Relaxed structures from a DFT study of these cases:
- Sn on Ga's site with added H near the interface of amorphous SiO2 on amorphous InGaZnO4
- Sn on Ga's site near the interface of amorphous SiO2 on amorphous InGaZnO4

They can include metastable forms and reference structures, such as a clean host or a free molecule. Learned potentials proposed many of the starting structures, and made any amorphous part.

A periodic cell (Ga19In20O150Si35SnZn20, net moment 1 μB), relaxed in HSE06:
245
Lattice="11 0 0 0 11 0 0 0 26.3236" pbc="T T T"
Si 9.31 10.079 0.092
O 7.621 9.98 0.162
O 9.762 0.551 0.389
O 6.715 1.906 0.398
O 4.641 3.769 0.549
O 1.546 7.503 0.508
Zn 8.847 2.151 0.567
Zn 0.438 5.809 0.58
Ga 6.27 0.167 0.706
O 2.158 2.506 0.704
O 2.147 10.465 0.795
In 5.388 5.811 0.922
O 9.535 6.052 0.99
O 6.647 7.464 1.114
O 9.982 9.048 1.172
In 8.616 7.592 1.886
Ga 0.911 8.715 1.915
Zn 2.99 3.879 1.962
In 1.899 1.01 2.181
O 9.051 3.229 2.151
O 1.048 4.737 2.177
O 6.035 10.783 2.463
O 4.304 5.412 2.669
Zn 4.601 9.385 2.717
Ga 10.684 3.611 2.846
O 2.7 8.464 2.833
O 10.958 7.483 3.088
O 0.735 10.259 3.102
O 5.987 2.846 3.177
O 0.437 2.011 3.297
O 3.5 10.937 3.338
O 3.119 2.533 3.417
Zn 7.849 2.496 3.432
Zn 3.648 6.995 3.747
O 8.151 8.546 3.66
Ga 5.54 4.513 3.79
Zn 7.402 10.301 3.831
O 7.005 5.617 3.913
Zn 0.795 5.902 3.887
In 5.024 1.207 3.993
Ga 2.224 9.854 4.144
O 8.541 0.846 4.208
O 5.126 8.218 4.257
O 10.35 4.524 4.484
In 10.617 0.621 4.627
Zn 6.827 7.396 4.849
In 9.941 8.161 4.779
O 2.401 6.142 4.941
Ga 2.532 2.207 5.142
O 6.166 10.905 5.256
O 1.714 0.564 5.373
In 8.404 4.942 5.357
O 4.747 4.58 5.452
O 7.28 3.173 5.595
O 2.602 9.018 5.7
O 10.528 9.848 5.71
O 8.581 6.952 5.843
O 4.228 1.879 5.877
Zn 5.059 9.324 5.948
O 0.175 7.019 6.117
O 1.846 3.555 6.245
In 7.894 1.239 6.327
O 10.076 1.858 6.29
Zn 10.85 3.649 6.307
Ga 3.133 4.968 6.282
Ga 1.887 7.52 6.502
Ga 5.642 3.53 6.728
O 6.204 7.953 6.961
In 1.96 10.489 7.222
O 9.429 4.778 7.289
O 2.997 6.378 7.443
Ga 9.986 6.626 7.506
O 4.236 10.163 7.529
O 8.136 10.523 7.476
Ga 4.475 0.989 7.599
O 6.104 1.841 7.598
Zn 10 9.834 7.574
O 6.563 4.908 7.693
O 3.969 3.876 7.89
Ga 7.505 8.842 7.89
O 2.724 1.246 8.168
O 1.598 8.622 8.186
Zn 10.336 1.654 8.31
O 9.198 8.13 8.278
Ga 2.368 3.006 8.447
Zn 5.668 6.615 8.366
O 0.285 10.976 8.433
O 8.461 2.217 8.457
Ga 7.961 4.026 8.578
O 0.54 3.239 8.744
O 0.337 6.158 8.796
Ga 6.795 1.473 9.388
In 2.274 6.943 9.383
O 4.335 7.628 9.527
O 6.816 9.116 9.603
In 4.715 9.625 9.608
O 5.014 0.712 9.679
Ga 10.77 4.662 9.656
Zn 4.805 4.058 9.791
O 6.608 3.298 9.926
O 8.936 4.857 9.941
Zn 0.901 9.629 9.926
O 3.102 2.999 10.246
O 6.303 6.153 10.438
O 3.478 5.534 10.572
O 2.845 10.102 10.739
In 8.36 9.701 10.83
O 7.644 0.722 10.862
O 10.322 10.335 10.87
In 3.178 1.102 10.992
O 1.351 7.973 11.077
Ga 7.938 5.846 11.201
O 0.521 4.941 11.334
Ga 4.766 6.701 11.289
O 9.787 2.485 11.462
Zn 2.359 4.253 11.526
O 8.999 7.261 11.685
Ga 10.628 0.885 11.841
In 7.755 2.701 11.755
O 1.322 1.569 12.017
O 4.689 8.451 12.107
In 0.128 6.861 12.335
O 5.753 2.536 12.362
Zn 10.567 3.819 12.641
O 7.628 4.652 12.578
In 2.594 8.889 12.638
O 7.623 9.493 12.82
O 3.662 1.117 13.079
O 4.594 5.731 13.096
O 9.991 0.042 13.432
O 2.197 6.84 13.386
O 2.493 4.162 13.465
Zn 8.588 7.873 13.532
Si 5.139 1.61 13.551
Sn 5.761 9.217 13.601
O 6.007 0.219 13.722
Zn 8.016 0.277 13.655
O 10.243 5.488 13.681
O 10.449 8.372 13.706
O 1.412 10.11 13.809
In 6.006 4.268 13.891
Si 3.139 5.617 13.905
In 1.947 2.057 14.007
O 8.273 2.142 14.017
O 10.906 2.694 14.184
Si 10.871 9.86 14.175
O 6.782 7.73 14.472
O 4.053 9.193 14.642
O 5.123 2.607 14.784
Si 9.511 2.547 15.002
Si 9.827 5.43 15.237
O 3.453 5.641 15.497
O 8.743 6.625 15.523
O 9.151 4.014 15.6
O 6.426 5.294 15.562
Si 7.11 6.691 15.718
O 10.365 9.994 15.724
O 2.164 1.975 15.975
O 0.132 5.656 16.138
O 9.744 1.518 16.22
Si 4.059 9.691 16.209
O 5.403 10.585 16.308
O 7.914 10.751 16.528
O 2.749 10.497 16.633
Si 9.522 10.988 16.675
Si 3.634 5.116 17.024
O 4.423 3.733 17.079
O 6.707 7.399 17.101
Si 2.487 1.016 17.191
O 4.276 8.463 17.206
Si 6.533 0.181 17.288
O 6.328 1.776 17.428
O 2.148 4.966 17.665
Si 0.628 5.505 17.654
Si 5.32 7.479 17.941
O 3.809 1.426 18.047
Si 4.984 2.531 17.968
O 4.516 6.094 17.976
O 9.97 10.753 18.197
O 1.277 0.995 18.254
O 0.576 6.996 18.29
O 10.634 4.532 18.487
O 6.462 10.518 18.756
Si 10.933 0.722 19.071
O 10.069 2.068 19.302
O 5.373 3.104 19.434
O 5.795 8.052 19.384
O 2.602 8.097 19.622
Si 1.154 7.381 19.734
Si 10.355 3.579 19.762
Si 5.886 9.589 19.937
O 4.355 9.934 20.344
O 3.127 4.007 20.447
O 0.293 0.038 20.477
O 0.171 8.404 20.503
O 1.334 6.021 20.57
O 0.664 3.51 20.693
Si 4.707 3.848 20.685
O 9.122 4.128 20.675
O 5.264 5.358 20.884
Si 3.332 8.814 20.883
Si 1.78 4.574 21.101
Si 0.616 9.726 21.342
O 6.749 9.791 21.27
O 2.186 9.583 21.718
O 4.042 7.648 21.764
O 4.963 2.996 22.029
Si 5.015 6.402 22.09
Si 8.821 3.979 22.258
O 6.473 6.967 22.433
O 7.539 3.043 22.506
O 1.927 4.733 22.69
O 10.835 9.812 22.728
O 8.895 8.048 22.83
Si 6.775 10.375 22.797
O 6.095 0.838 22.885
Si 6.12 2.435 22.997
O 10.151 3.436 22.99
O 8.537 5.423 22.979
O 8.354 10.615 23.107
Si 7.858 6.886 23.214
O 4.375 5.561 23.343
Si 9.439 9.47 23.414
O 6.114 9.366 23.839
Si 2.92 5.069 23.902
O 5.795 2.903 24.512
Si 10.557 3.462 24.562
O 2.364 6.357 24.724
O 0.725 2.377 24.808
O 2.961 3.703 24.78
O 7.593 6.917 24.819
O 9.692 9.397 24.995
O 2.971 0.934 25.081
O 2.828 9.096 25.061
O 10.881 4.95 25.158
O 9.125 3.192 25.308
Si 2.234 2.374 25.413
In 8.695 5.275 25.65
In 6.189 8.456 25.631
Si 2.748 7.593 25.704
Si 3.16 10.495 25.863
Si 5.948 3.227 26.088
O 4.3 7.295 26.183
O 6.87 4.565 26.319
O 4.765 10.33 26.309

A periodic cell (Ga19HIn20O150Si35SnZn20), relaxed in r2SCAN:
246
Lattice="11 0 0 0 11 0 0 0 26.3236" pbc="T T T"
O 6.882 4.556 0.027
Si 9.319 10.091 0.104
O 4.752 10.307 0.053
O 7.627 9.983 0.169
O 9.765 0.565 0.424
O 6.716 1.904 0.41
O 1.546 7.494 0.52
Zn 8.837 2.158 0.619
O 4.634 3.773 0.571
Zn 0.455 5.798 0.584
Ga 6.279 0.167 0.725
O 2.16 2.522 0.724
O 2.101 10.449 0.808
In 5.405 5.816 0.943
O 9.553 6.04 1.002
O 6.655 7.481 1.156
O 9.997 9.055 1.182
In 8.642 7.582 1.92
Ga 0.913 8.74 1.904
Zn 2.994 3.899 1.977
In 1.891 1.025 2.194
O 9.032 3.256 2.184
O 1.058 4.753 2.195
O 6.053 10.795 2.487
O 4.298 5.427 2.683
Zn 4.613 9.396 2.699
O 2.703 8.478 2.828
Ga 10.675 3.642 2.866
O 10.946 7.499 3.091
O 0.727 10.27 3.132
O 5.991 2.872 3.154
O 0.435 2.041 3.311
O 3.509 10.949 3.321
O 3.13 2.554 3.434
Zn 7.85 2.525 3.489
Zn 3.652 7.014 3.746
O 8.153 8.563 3.684
Ga 5.554 4.536 3.791
O 7.016 5.655 3.921
Zn 0.792 5.929 3.9
Zn 7.403 10.309 3.861
In 5.032 1.229 3.997
Ga 2.24 9.867 4.147
O 8.546 0.851 4.228
O 5.127 8.238 4.252
O 10.346 4.562 4.5
In 10.633 0.637 4.644
In 9.95 8.195 4.802
O 2.405 6.162 4.931
Zn 6.824 7.427 4.881
Ga 2.551 2.234 5.166
O 6.158 10.909 5.271
O 1.743 0.582 5.379
In 8.386 4.968 5.41
O 4.763 4.615 5.451
O 7.285 3.17 5.556
O 2.626 9.029 5.701
O 10.529 9.877 5.762
O 4.257 1.921 5.901
O 8.583 6.987 5.879
Zn 5.026 9.338 5.952
O 0.178 7.029 6.119
O 10.106 1.896 6.29
O 1.86 3.587 6.253
Zn 10.869 3.691 6.322
Ga 3.145 5.001 6.276
In 7.924 1.26 6.352
Ga 1.883 7.548 6.517
Ga 5.629 3.525 6.728
O 6.2 7.96 6.928
In 1.979 10.516 7.242
O 9.457 4.799 7.304
O 2.987 6.395 7.443
Ga 9.993 6.657 7.527
O 4.226 10.17 7.538
O 8.117 10.535 7.514
Ga 4.499 0.99 7.645
O 6.133 1.847 7.592
O 6.612 4.925 7.629
Zn 9.995 9.869 7.632
O 4.01 3.934 7.902
Ga 7.484 8.842 7.9
O 2.738 1.3 8.172
O 1.575 8.641 8.177
Zn 10.37 1.703 8.322
Zn 5.65 6.593 8.329
O 9.195 8.159 8.307
O 0.294 0.024 8.432
O 8.497 2.243 8.429
Ga 2.408 3.066 8.468
Ga 7.961 4.044 8.61
O 0.569 3.284 8.745
O 0.338 6.196 8.811
Ga 6.828 1.459 9.375
In 2.283 6.975 9.403
O 4.364 7.615 9.442
O 6.809 9.059 9.624
O 5.035 0.706 9.657
Ga 10.76 4.693 9.665
In 4.694 9.611 9.683
Zn 4.866 4.145 9.849
O 6.633 3.285 9.904
O 8.925 4.918 9.947
Zn 0.92 9.667 9.934
O 3.158 3.061 10.254
O 6.233 6.019 10.391
O 3.45 5.594 10.601
O 2.77 10.175 10.64
O 7.69 0.685 10.805
In 8.392 9.637 10.829
O 10.335 10.329 10.85
In 3.179 1.144 10.968
O 1.356 8.01 11.088
Ga 7.88 5.861 11.249
O 0.535 4.948 11.328
Ga 4.782 6.734 11.325
O 9.776 2.506 11.421
Zn 2.378 4.273 11.553
O 8.986 7.263 11.712
Ga 10.599 0.894 11.811
In 7.74 2.644 11.781
O 4.517 8.57 11.92
O 1.294 1.601 11.956
O 5.718 2.455 12.297
In 0.133 6.861 12.333
Zn 10.583 3.812 12.622
O 7.603 4.607 12.577
H 6.388 7.338 12.703
In 2.574 8.929 12.69
O 7.742 9.508 12.805
O 3.633 1.089 13.06
O 4.515 5.687 13.087
O 9.992 0.077 13.422
O 2.15 6.841 13.418
Si 5.152 1.507 13.507
O 2.423 4.138 13.489
Sn 5.855 8.952 13.463
O 5.956 0.073 13.607
Zn 8.632 7.907 13.615
Zn 7.954 0.213 13.731
O 10.233 5.473 13.662
O 10.51 8.403 13.688
O 1.425 10.215 13.823
In 5.975 4.254 13.898
Si 3.078 5.597 13.927
In 1.904 1.975 13.981
O 8.24 2.084 14.01
O 10.881 2.681 14.166
Si 10.878 9.907 14.164
O 4.114 9.088 14.561
O 5.211 2.516 14.752
O 7.05 8.189 14.941
Si 9.485 2.518 14.984
Si 9.844 5.381 15.226
O 6.369 5.559 15.372
O 3.408 5.617 15.519
O 9.094 3.989 15.558
O 8.828 6.605 15.577
O 10.377 10.004 15.716
Si 7.208 6.808 15.821
O 2.176 1.876 15.947
O 0.18 5.52 16.108
Si 4.149 9.62 16.122
O 9.748 1.52 16.224
O 5.391 10.645 16.24
O 7.914 10.754 16.494
O 2.813 10.379 16.606
Si 9.517 10.984 16.669
O 4.478 3.718 17.036
Si 3.631 5.078 17.038
O 4.488 8.404 17.11
Si 2.52 0.904 17.152
Si 6.524 0.164 17.25
O 6.354 1.761 17.443
O 6.848 7.155 17.355
Si 0.648 5.434 17.64
O 2.156 4.856 17.695
Si 4.992 2.503 17.948
O 3.819 1.391 18.014
O 4.467 6.066 18.022
Si 5.38 7.393 17.997
O 1.302 0.87 18.218
O 0.62 6.948 18.233
O 9.945 10.73 18.195
O 10.619 4.521 18.5
O 6.439 10.454 18.707
Si 10.949 0.681 19.048
O 10.112 2.047 19.277
O 5.353 3.08 19.426
O 5.741 8.021 19.456
O 2.615 8.088 19.583
Si 1.166 7.363 19.684
Si 10.36 3.553 19.769
Si 5.863 9.581 19.932
O 4.335 9.947 20.349
O 0.166 8.388 20.441
O 0.289 0.023 20.474
O 3.127 4.008 20.453
O 1.335 6.02 20.558
O 0.665 3.502 20.71
Si 4.707 3.835 20.681
O 9.12 4.085 20.691
O 5.284 5.34 20.882
Si 3.327 8.796 20.864
Si 1.778 4.575 21.103
Si 0.603 9.693 21.316
O 6.73 9.811 21.267
O 2.168 9.537 21.709
O 4.027 7.627 21.757
O 4.957 2.987 22.034
Si 5.017 6.391 22.081
Si 8.821 3.956 22.277
O 6.472 6.967 22.433
O 7.537 3.022 22.532
O 1.921 4.737 22.698
O 10.82 9.777 22.704
Si 6.755 10.369 22.805
O 6.072 0.83 22.928
O 8.889 8.031 22.857
Si 6.107 2.431 23.016
O 10.153 3.418 23.014
O 8.531 5.402 23.009
O 8.338 10.604 23.121
Si 7.846 6.871 23.231
O 4.385 5.55 23.345
Si 9.433 9.463 23.42
O 6.089 9.352 23.846
Si 2.928 5.061 23.904
O 5.78 2.919 24.529
Si 10.564 3.436 24.586
O 2.372 6.345 24.739
O 0.735 2.35 24.825
O 2.97 3.692 24.784
O 7.572 6.907 24.84
O 9.71 9.417 25.003
O 2.991 0.927 25.123
O 2.832 9.089 25.078
O 10.901 4.928 25.178
O 9.13 3.168 25.339
Si 2.245 2.371 25.431
In 6.189 8.455 25.65
In 8.704 5.264 25.654
Si 2.753 7.581 25.717
Si 3.151 10.481 25.895
Si 5.944 3.227 26.107
O 4.306 7.294 26.204

A periodic cell (Ga19HIn20O150Si35SnZn20, charge +2), relaxed in r2SCAN:
246
Lattice="11 0 0 0 11 0 0 0 26.3236" pbc="T T T"
O 6.86 4.556 -0.002
Si 9.313 10.102 0.095
O 4.702 10.284 0.146
O 7.617 9.989 0.164
O 6.708 1.909 0.428
O 9.764 0.561 0.483
Zn 0.463 5.799 0.539
O 1.541 7.488 0.513
Zn 8.829 2.152 0.597
O 4.625 3.773 0.595
Ga 6.267 0.169 0.722
O 2.13 2.521 0.728
O 2.035 10.418 0.824
In 5.396 5.819 0.922
O 9.564 6.034 0.999
O 6.639 7.487 1.159
O 9.995 9.047 1.156
In 8.634 7.577 1.891
Ga 0.897 8.771 1.857
Zn 3.013 3.893 1.954
O 9.067 3.295 2.132
In 1.874 1.034 2.181
O 1.094 4.781 2.177
O 6.044 10.836 2.495
Zn 4.587 9.431 2.609
O 4.297 5.457 2.685
Ga 10.697 3.682 2.826
O 2.675 8.491 2.813
O 10.946 7.544 3.095
O 5.992 2.91 3.169
O 0.687 10.277 3.174
O 0.477 2.099 3.344
O 3.49 10.962 3.321
O 3.162 2.543 3.41
Zn 7.85 2.59 3.401
Zn 3.657 7.041 3.711
O 8.139 8.568 3.657
Ga 5.56 4.578 3.782
Zn 0.835 5.978 3.82
Zn 7.444 10.346 3.794
O 7.013 5.717 3.91
In 5.022 1.256 3.991
O 8.531 0.933 4.142
Ga 2.239 9.861 4.119
O 5.101 8.305 4.209
O 10.33 4.659 4.431
In 10.603 0.659 4.594
Zn 6.812 7.493 4.81
In 9.948 8.253 4.781
O 2.394 6.231 4.957
Ga 2.486 2.217 5.106
O 6.237 10.959 5.268
O 1.663 0.574 5.42
O 4.77 4.629 5.438
In 8.392 5.029 5.367
O 7.309 3.244 5.575
O 2.628 9.092 5.708
O 10.005 10.026 5.763
O 4.154 1.823 5.906
O 8.619 7.029 5.929
Zn 5.043 9.427 5.873
O 1.785 3.628 6.075
O 10.096 1.943 6.231
Zn 10.847 3.738 6.169
Ga 3.113 4.954 6.234
O 0.207 7.232 6.179
In 7.924 1.268 6.25
Ga 1.973 7.561 6.477
Ga 5.644 3.579 6.744
O 6.179 8.021 6.851
O 9.488 4.824 7.285
In 2.064 10.568 7.262
O 3.163 6.447 7.406
O 6.164 1.896 7.521
Ga 9.972 6.731 7.488
O 4.264 10.187 7.53
Ga 4.561 1.016 7.647
O 6.576 4.982 7.655
Zn 9.908 10.014 7.676
O 3.93 3.96 7.759
O 7.882 10.706 7.84
Zn 5.296 6.54 7.93
Ga 7.432 8.836 7.91
Zn 10.514 1.804 8.207
O 1.722 8.674 8.224
O 9.183 8.268 8.339
O 0.338 0.057 8.387
O 2.847 1.301 8.432
O 8.613 2.231 8.393
Ga 7.977 4.022 8.499
Ga 2.564 3.122 8.624
O 0.723 3.317 8.82
O 0.33 6.246 8.789
Ga 7.088 1.152 9.165
In 2.282 6.968 9.391
O 4.469 7.512 9.475
O 5.229 0.618 9.628
Ga 10.777 4.716 9.615
In 4.783 9.552 9.625
O 6.822 8.87 9.665
O 6.76 3.108 9.782
O 8.921 4.888 9.883
Zn 1.002 9.615 9.885
O 3.375 3.14 10.401
Zn 5.203 3.85 10.631
In 8.521 9.339 10.737
O 2.934 10.078 10.709
In 3.238 1.1 10.834
O 3.218 5.767 10.832
O 10.397 10.213 10.776
O 7.828 0.524 10.855
O 6.166 5.642 10.963
O 1.373 8.026 11.108
O 9.916 2.44 11.295
O 0.432 4.949 11.344
Ga 7.978 5.714 11.288
Ga 4.728 6.728 11.257
In 7.887 2.584 11.442
Zn 2.27 4.27 11.575
Ga 10.702 0.824 11.65
O 8.944 7.227 11.685
O 1.387 1.523 11.854
O 4.725 8.47 12.044
O 5.894 2.675 12.297
In 0.187 6.865 12.354
Zn 10.314 3.886 12.595
O 8.149 4.372 12.582
In 2.618 8.905 12.672
O 7.63 9.386 12.692
O 3.712 1.29 12.952
Zn 8.041 0.272 13.108
O 10.016 0.103 13.287
O 4.465 5.945 13.272
O 6.039 0.254 13.407
Si 5.203 1.677 13.421
O 2.435 4.199 13.508
O 2.076 6.903 13.516
Sn 5.792 9.275 13.541
Zn 8.616 7.917 13.592
O 10.451 8.438 13.615
O 10.27 5.568 13.732
O 1.417 10.211 13.764
In 1.919 2.024 13.884
H 5.228 5.832 13.912
Si 2.989 5.652 14.029
O 8.284 2.003 14.054
O 10.897 2.73 14.096
Si 10.864 9.933 14.09
In 6.942 3.705 14.29
O 4.046 9.271 14.537
O 6.869 8.019 14.681
O 5.371 2.484 14.78
Si 9.579 2.45 14.967
O 6.32 5.498 14.979
Si 9.804 5.402 15.249
O 8.999 3.958 15.437
O 3.306 5.67 15.611
O 8.693 6.557 15.574
O 10.323 10.031 15.622
Si 7.063 6.729 15.675
O 2.235 1.962 15.845
Si 4.09 9.714 16.141
O 9.826 1.526 16.242
O 0.071 5.45 16.198
O 5.436 10.622 16.2
O 2.776 10.49 16.612
O 7.933 10.771 16.589
Si 9.537 10.977 16.669
O 4.516 3.797 17.045
Si 2.5 1.037 17.11
Si 3.532 5.066 17.104
O 4.357 8.429 17.052
O 6.595 7.026 17.162
Si 6.521 0.201 17.267
O 6.348 1.808 17.402
O 2.07 4.731 17.724
Si 0.578 5.36 17.724
O 3.812 1.466 17.973
Si 4.999 2.555 17.955
Si 5.222 7.41 17.958
O 1.264 1.082 18.139
O 4.281 6.116 18.09
O 10.056 10.69 18.155
O 0.591 6.886 18.27
O 10.533 4.45 18.547
O 6.343 10.535 18.726
Si 10.99 0.693 19.033
O 10.053 1.976 19.349
O 5.739 8.06 19.344
O 5.36 3.095 19.436
O 2.575 8.043 19.62
Si 1.123 7.325 19.727
Si 10.313 3.488 19.834
Si 5.804 9.595 19.924
O 4.27 9.912 20.341
O 3.115 4.016 20.433
O 0.457 10.988 20.39
O 0.127 8.367 20.46
O 1.273 5.976 20.59
O 0.653 3.449 20.723
Si 4.691 3.838 20.695
O 9.075 4.045 20.73
O 5.289 5.332 20.896
Si 3.294 8.753 20.899
Si 1.758 4.535 21.116
Si 0.601 9.679 21.31
O 6.669 9.78 21.263
O 4.048 7.604 21.761
O 2.138 9.453 21.777
O 4.917 2.985 22.044
Si 5.029 6.371 22.109
Si 8.787 3.934 22.319
O 6.481 6.953 22.457
O 7.494 3.019 22.584
O 10.748 9.87 22.64
O 1.929 4.689 22.706
Si 6.688 10.354 22.801
O 6.009 0.817 22.9
O 8.896 8.034 22.865
Si 6.058 2.413 23.029
O 10.136 3.387 23.016
O 8.535 5.391 23.048
O 8.264 10.593 23.125
Si 7.861 6.869 23.249
O 4.387 5.529 23.366
Si 9.402 9.492 23.402
Si 2.925 5.037 23.912
O 6.01 9.355 23.854
O 5.72 2.871 24.549
Si 10.557 3.413 24.583
O 2.36 6.329 24.733
O 0.723 2.322 24.822
O 2.962 3.677 24.806
O 7.592 6.923 24.86
O 9.716 9.474 24.98
O 2.816 9.082 25.084
O 2.977 0.907 25.16
O 10.899 4.905 25.172
O 9.116 3.157 25.328
Si 2.228 2.356 25.435
In 6.186 8.444 25.641
In 8.703 5.249 25.654
Si 2.744 7.568 25.706
Si 3.116 10.459 25.922
Si 5.923 3.22 26.11
O 4.298 7.287 26.191

A periodic cell (Ga19HIn20O150Si35SnZn20, charge +1, net moment 1 μB), relaxed in r2SCAN:
246
Lattice="11 0 0 0 11 0 0 0 26.3236" pbc="T T T"
O 6.867 4.57 -0.002
Si 9.306 10.105 0.109
O 4.724 10.309 0.079
O 7.613 9.999 0.169
O 9.761 0.574 0.448
O 6.71 1.919 0.396
O 1.535 7.496 0.496
Zn 8.829 2.17 0.586
O 4.626 3.776 0.562
Zn 0.445 5.805 0.563
Ga 6.266 0.184 0.714
O 2.135 2.526 0.711
O 2.063 10.44 0.793
In 5.394 5.828 0.919
O 9.542 6.042 0.988
O 6.63 7.502 1.157
O 9.985 9.059 1.178
Zn 2.996 3.902 1.947
In 8.624 7.584 1.903
Ga 0.901 8.751 1.872
In 1.871 1.027 2.173
O 9.05 3.254 2.165
O 1.066 4.762 2.179
O 6.045 10.827 2.481
Zn 4.601 9.413 2.638
O 4.29 5.439 2.668
Ga 10.691 3.644 2.843
O 2.692 8.483 2.804
O 10.954 7.506 3.077
O 0.713 10.278 3.131
O 6.009 2.887 3.159
O 0.468 2.063 3.346
O 3.494 10.964 3.295
Zn 7.859 2.504 3.446
O 3.151 2.574 3.424
Zn 3.659 7.03 3.715
O 8.157 8.572 3.681
Ga 5.55 4.553 3.766
Zn 7.397 10.318 3.832
O 7.012 5.675 3.894
Zn 0.81 5.94 3.866
In 5.015 1.251 3.973
Ga 2.241 9.864 4.115
O 8.549 0.853 4.217
O 5.123 8.271 4.209
O 10.361 4.565 4.483
In 10.629 0.631 4.636
Zn 6.824 7.448 4.835
In 9.967 8.201 4.784
O 2.412 6.18 4.936
Ga 2.525 2.247 5.134
In 8.402 4.967 5.336
O 6.165 10.952 5.261
O 1.735 0.596 5.386
O 4.769 4.627 5.438
O 7.286 3.186 5.596
O 2.644 9.053 5.681
O 10.526 9.877 5.776
O 4.23 1.931 5.905
O 8.605 6.977 5.871
Zn 5.026 9.385 5.895
O 0.211 7.033 6.113
In 7.891 1.229 6.333
O 10.087 1.877 6.299
O 1.84 3.591 6.261
Zn 10.842 3.67 6.28
Ga 3.143 4.987 6.252
Ga 1.932 7.547 6.472
Ga 5.635 3.523 6.701
O 6.171 7.981 6.869
In 1.963 10.517 7.22
O 9.42 4.779 7.29
O 3.177 6.457 7.398
Ga 9.981 6.643 7.474
O 4.233 10.179 7.526
Ga 4.487 1.004 7.621
O 6.117 1.86 7.609
Zn 9.958 9.86 7.629
O 8.074 10.518 7.553
O 6.501 4.923 7.713
O 3.971 3.944 7.888
Ga 7.471 8.785 7.899
Zn 5.284 6.61 8.004
O 1.606 8.623 8.156
O 2.739 1.275 8.254
Zn 10.363 1.681 8.304
O 9.19 8.124 8.308
O 0.289 10.991 8.446
O 8.485 2.226 8.456
Ga 2.395 3.066 8.46
Ga 7.949 4.043 8.555
O 0.561 3.239 8.793
O 0.361 6.147 8.751
Ga 6.847 1.449 9.376
In 2.249 6.978 9.375
O 4.353 7.621 9.495
Ga 10.762 4.679 9.646
O 6.811 9.013 9.636
In 4.736 9.62 9.622
O 5.055 0.703 9.682
Zn 4.907 4.179 9.784
O 8.917 4.913 9.924
Zn 0.9 9.649 9.912
O 6.662 3.272 9.958
O 3.19 3.074 10.251
O 3.375 5.612 10.592
O 6.17 5.918 10.576
O 2.817 10.105 10.696
In 8.367 9.645 10.837
O 7.656 0.693 10.887
In 3.13 1.123 10.858
O 10.321 10.325 10.864
Ga 7.895 5.956 11.08
O 1.315 8.009 11.076
O 0.509 4.974 11.333
Ga 4.702 6.733 11.281
O 9.781 2.534 11.447
Zn 2.372 4.258 11.529
O 8.942 7.332 11.665
Ga 10.593 0.898 11.791
In 7.756 2.677 11.765
O 1.284 1.625 11.96
O 4.667 8.48 12.076
In 0.11 6.872 12.338
O 5.78 2.651 12.463
Zn 10.754 3.756 12.63
O 7.664 4.772 12.634
In 2.566 8.942 12.635
O 7.612 9.511 12.853
O 3.652 1.081 12.951
O 4.496 5.745 13.125
H 8.469 4.941 13.175
O 9.954 0.083 13.409
O 2.1 6.87 13.43
Si 5.079 1.602 13.528
O 2.385 4.172 13.473
Zn 8.571 7.919 13.563
Sn 5.735 9.226 13.607
O 5.991 0.251 13.703
Zn 7.99 0.304 13.658
O 10.079 5.47 13.652
O 10.438 8.403 13.69
O 1.381 10.211 13.795
Si 3.033 5.629 13.929
In 1.941 1.95 13.986
O 8.249 2.191 13.998
In 5.784 4.255 13.979
O 10.903 2.692 14.201
Si 10.84 9.908 14.159
O 6.746 7.681 14.439
O 3.99 9.194 14.612
O 4.891 2.548 14.794
Si 9.495 2.561 15.003
Si 9.801 5.444 15.263
O 3.408 5.627 15.512
O 9.129 4.024 15.616
O 6.462 5.246 15.563
O 8.726 6.647 15.563
Si 7.08 6.683 15.718
O 10.338 10.014 15.708
O 2.109 1.986 15.964
O 0.145 5.66 16.1
O 9.697 1.526 16.216
Si 4.002 9.682 16.194
O 5.369 10.551 16.273
O 7.875 10.739 16.485
O 2.699 10.505 16.608
Si 9.48 10.992 16.669
Si 3.587 5.099 17.047
O 4.413 3.736 17.07
O 6.633 7.396 17.081
Si 2.44 1.023 17.183
O 4.204 8.448 17.187
Si 6.494 0.165 17.26
O 6.287 1.763 17.382
Si 0.599 5.502 17.645
O 2.104 4.92 17.679
Si 5.255 7.48 17.944
O 3.77 1.424 18.034
Si 4.957 2.521 17.961
O 4.461 6.087 17.995
O 1.225 1.005 18.239
O 9.915 10.76 18.194
O 0.566 6.999 18.264
O 10.572 4.548 18.461
O 6.43 10.512 18.733
Si 10.882 0.737 19.069
O 10.014 2.085 19.292
O 5.361 3.092 19.425
O 5.749 8.057 19.377
O 2.587 8.098 19.61
Si 1.132 7.389 19.719
Si 10.317 3.596 19.753
Si 5.854 9.597 19.933
O 4.323 9.952 20.335
O 3.116 4.028 20.406
O 0.253 0.055 20.472
O 0.143 8.418 20.476
O 1.301 6.028 20.56
O 0.648 3.514 20.654
Si 4.693 3.86 20.669
O 9.105 4.162 20.687
O 5.261 5.369 20.867
Si 3.307 8.821 20.878
Si 1.764 4.576 21.077
Si 0.584 9.736 21.33
O 6.719 9.793 21.268
O 2.154 9.587 21.708
O 4.025 7.656 21.759
O 4.931 3.016 22.024
Si 5.005 6.409 22.081
Si 8.805 3.991 22.272
O 6.464 6.979 22.429
O 7.515 3.059 22.506
O 1.923 4.713 22.671
O 10.807 9.825 22.719
Si 6.738 10.386 22.798
O 6.059 0.852 22.875
O 8.879 8.059 22.854
Si 6.091 2.451 22.993
O 10.142 3.435 22.988
O 8.524 5.427 23.029
O 8.318 10.626 23.119
Si 7.836 6.899 23.234
O 4.372 5.558 23.334
Si 9.418 9.491 23.424
O 6.061 9.388 23.849
Si 2.913 5.06 23.887
O 5.766 2.917 24.512
Si 10.553 3.443 24.562
O 2.35 6.352 24.704
O 0.72 2.353 24.801
O 2.955 3.699 24.778
O 7.561 6.939 24.842
O 9.694 9.44 25.005
O 2.976 0.929 25.12
O 2.821 9.094 25.06
O 10.892 4.931 25.161
O 9.114 3.175 25.308
Si 2.227 2.374 25.416
In 8.695 5.275 25.632
In 6.172 8.472 25.644
Si 2.738 7.582 25.69
Si 3.128 10.48 25.888
Si 5.933 3.237 26.088
O 4.292 7.294 26.174
